Relaxed structures from a DFT study of interstitial O at the 1/2⟨111⟩ edge dislocation in Mo (Im-3m)

They can include metastable forms and reference structures, such as a clean host or a free molecule. Learned potentials proposed many of the starting structures, and made any amorphous part.

The defect in the perfect supercell (Mo216O), relaxed in PBEsol with the first 32 atoms held:
217
Lattice="21.6841 0 0 10.8421 19.9182 3.8332 0 0 7.6665" pbc="T T T"
Mo 12.649 6.639 1.278
Mo 11.746 0 2.556
Mo 11.746 8.853 2.556
Mo 17.167 13.279 2.556
Mo 28.009 13.279 2.556
Mo 10.842 11.066 3.833
Mo 13.553 11.066 3.833
Mo 21.684 15.492 3.833
Mo 24.395 15.492 3.833
Mo 12.649 0 5.111
Mo 12.649 8.853 5.111
Mo 7.228 13.279 5.111
Mo 18.07 13.279 5.111
Mo 23.491 17.705 5.111
Mo 11.746 6.639 6.389
Mo 9.035 11.066 6.389
Mo 11.746 11.066 6.389
Mo 14.456 11.066 6.389
Mo 19.877 15.492 6.389
Mo 22.588 15.492 6.389
Mo 25.298 15.492 6.389
Mo 10.842 8.853 7.667
Mo 13.553 8.853 7.667
Mo 21.684 17.705 7.667
Mo 24.395 17.705 7.667
Mo 9.939 11.066 8.944
Mo 12.649 11.066 8.944
Mo 15.36 11.066 8.944
Mo 20.781 15.492 8.944
Mo 23.491 15.492 8.944
Mo 26.202 15.492 8.944
Mo 22.588 17.705 10.222
Mo 10.847 0 0.002
Mo 16.265 0.001 0
Mo 18.975 -0.002 0
Mo 4.559 2.197 1.296
Mo 7.243 2.211 1.288
Mo 9.942 2.211 1.283
Mo 12.652 2.213 1.276
Mo 15.354 2.211 1.276
Mo 18.075 2.209 1.272
Mo 20.744 2.19 1.288
Mo 7.231 6.64 1.277
Mo 9.941 6.643 1.278
Mo 1.972 1.951 1.454
Mo 17.152 4.429 2.545
Mo 19.859 4.436 2.525
Mo 22.595 4.428 2.539
Mo 17.156 8.864 2.546
Mo 19.869 8.874 2.545
Mo 22.587 8.867 2.541
Mo 25.3 8.852 2.546
Mo 14.455 -0.002 2.555
Mo 17.166 -0.001 2.556
Mo 19.879 0.009 2.559
Mo 3.638 4.413 2.578
Mo 6.336 4.426 2.561
Mo 9.039 4.428 2.558
Mo 11.746 4.426 2.554
Mo 14.45 4.425 2.553
Mo 6.328 8.853 2.551
Mo 9.036 8.854 2.555
Mo 14.449 8.857 2.552
Mo 9.033 13.277 2.558
Mo 11.744 13.278 2.559
Mo 14.455 13.272 2.56
Mo 8.141 2.212 3.84
Mo 10.847 2.214 3.835
Mo 13.552 2.212 3.833
Mo 16.261 2.213 3.826
Mo 18.971 2.218 3.83
Mo 21.698 2.196 3.848
Mo 5.42 6.637 3.831
Mo 8.133 6.641 3.834
Mo 10.842 6.641 3.833
Mo 13.548 6.64 3.83
Mo 16.249 6.648 3.82
Mo 24.397 6.645 3.815
Mo 18.955 6.657 3.808
Mo 21.68 6.652 3.802
Mo 8.132 11.066 3.833
Mo 16.256 11.073 3.829
Mo 18.971 11.077 3.822
Mo 21.686 11.077 3.822
Mo 24.395 11.07 3.826
Mo 27.107 11.065 3.831
Mo 10.84 15.486 3.843
Mo 13.553 15.48 3.844
Mo 16.269 15.481 3.841
Mo 18.978 15.487 3.836
Mo 27.107 15.493 3.834
Mo 29.815 15.491 3.836
Mo 18.986 19.913 3.84
Mo 24.396 19.916 3.833
Mo 2.739 2.189 3.891
Mo 5.44 2.2 3.859
Mo 10.848 19.905 3.857
Mo 13.581 19.867 3.852
Mo 16.288 19.895 3.857
Mo 9.944 -0.001 5.115
Mo 15.36 -0.001 5.111
Mo 18.075 0.003 5.112
Mo 20.783 0.001 5.131
Mo 4.528 4.426 5.121
Mo 7.233 4.426 5.119
Mo 9.941 4.428 5.111
Mo 12.646 4.425 5.11
Mo 15.351 4.427 5.103
Mo 18.053 4.437 5.086
Mo 20.753 4.446 5.055
Mo 23.478 4.453 5.076
Mo 7.229 8.853 5.108
Mo 9.94 8.855 5.111
Mo 15.352 8.857 5.106
Mo 18.047 8.881 5.088
Mo 20.776 8.877 5.089
Mo 23.494 8.863 5.094
Mo 26.204 8.86 5.101
Mo 9.937 13.277 5.114
Mo 12.648 13.274 5.115
Mo 15.358 13.277 5.115
Mo 20.783 13.282 5.108
Mo 23.494 13.283 5.108
Mo 26.203 13.28 5.109
Mo 9.936 17.696 5.123
Mo 12.658 17.679 5.131
Mo 15.376 17.681 5.126
Mo 18.083 17.694 5.122
Mo 20.785 17.703 5.113
Mo 26.201 17.704 5.111
Mo 28.913 17.709 5.117
Mo 19.811 6.725 6.322
Mo 3.648 2.192 6.413
Mo 6.343 2.208 6.401
Mo 9.042 2.212 6.393
Mo 11.747 2.213 6.391
Mo 14.455 2.209 6.386
Mo 17.159 2.214 6.383
Mo 19.869 2.225 6.38
Mo 22.599 2.221 6.398
Mo 3.623 6.645 6.378
Mo 6.331 6.643 6.387
Mo 9.037 6.641 6.389
Mo 14.445 6.643 6.382
Mo 17.143 6.652 6.374
Mo 22.587 6.676 6.359
Mo 6.327 11.068 6.388
Mo 17.162 11.073 6.383
Mo 19.874 11.078 6.377
Mo 22.592 11.075 6.379
Mo 25.302 11.069 6.383
Mo 9.031 15.489 6.394
Mo 11.743 15.48 6.4
Mo 14.46 15.479 6.401
Mo 17.172 15.484 6.396
Mo 28.008 15.493 6.388
Mo 11.751 19.859 6.434
Mo 17.189 19.907 6.403
Mo 19.887 19.915 6.395
Mo 14.523 19.831 6.455
Mo 21.452 4.649 7.515
Mo 18.911 4.45 7.644
Mo 21.675 8.877 7.646
Mo 5.434 4.431 7.672
Mo 8.144 4.426 7.67
Mo 10.842 4.426 7.669
Mo 13.552 4.427 7.662
Mo 16.243 4.426 7.659
Mo 2.761 4.456 7.651
Mo 5.423 8.851 7.66
Mo 8.134 8.855 7.666
Mo 16.252 8.863 7.657
Mo 18.959 8.874 7.653
Mo 24.398 8.862 7.655
Mo 8.131 13.28 7.669
Mo 10.84 13.276 7.67
Mo 13.552 13.274 7.672
Mo 16.263 13.277 7.668
Mo 18.975 13.28 7.665
Mo 21.685 13.283 7.662
Mo 24.397 13.281 7.664
Mo 27.109 13.28 7.666
Mo 10.837 17.691 7.686
Mo 13.561 17.677 7.691
Mo 16.287 17.676 7.69
Mo 18.983 17.7 7.673
Mo 27.105 17.706 7.668
Mo 29.815 17.703 7.676
O 22.77 3.429 8.239
Mo 4.521 6.641 8.941
Mo 15.348 6.644 8.938
Mo 18.046 6.66 8.924
Mo 20.748 6.687 8.93
Mo 23.486 6.672 8.925
Mo 7.228 11.066 8.943
Mo 18.066 11.075 8.938
Mo 20.781 11.076 8.934
Mo 23.494 11.072 8.935
Mo 26.203 11.068 8.941
Mo 28.912 15.495 8.946
Mo 9.939 15.49 8.952
Mo 12.648 15.479 8.958
Mo 15.364 15.479 8.957
Mo 18.078 15.484 8.95
Mo 12.656 19.907 8.976
Mo 15.383 19.897 8.97
Mo 18.084 19.908 8.958
Mo 19.879 13.283 10.219
Mo 22.589 13.281 10.219
Mo 25.302 13.28 10.219
Mo 11.748 17.692 10.24
Mo 14.466 17.683 10.234
Mo 17.179 17.692 10.235
Mo 19.885 17.701 10.228
Mo 25.299 17.705 10.222
Mo 28.008 17.707 10.225
Mo 30.719 17.708 10.233
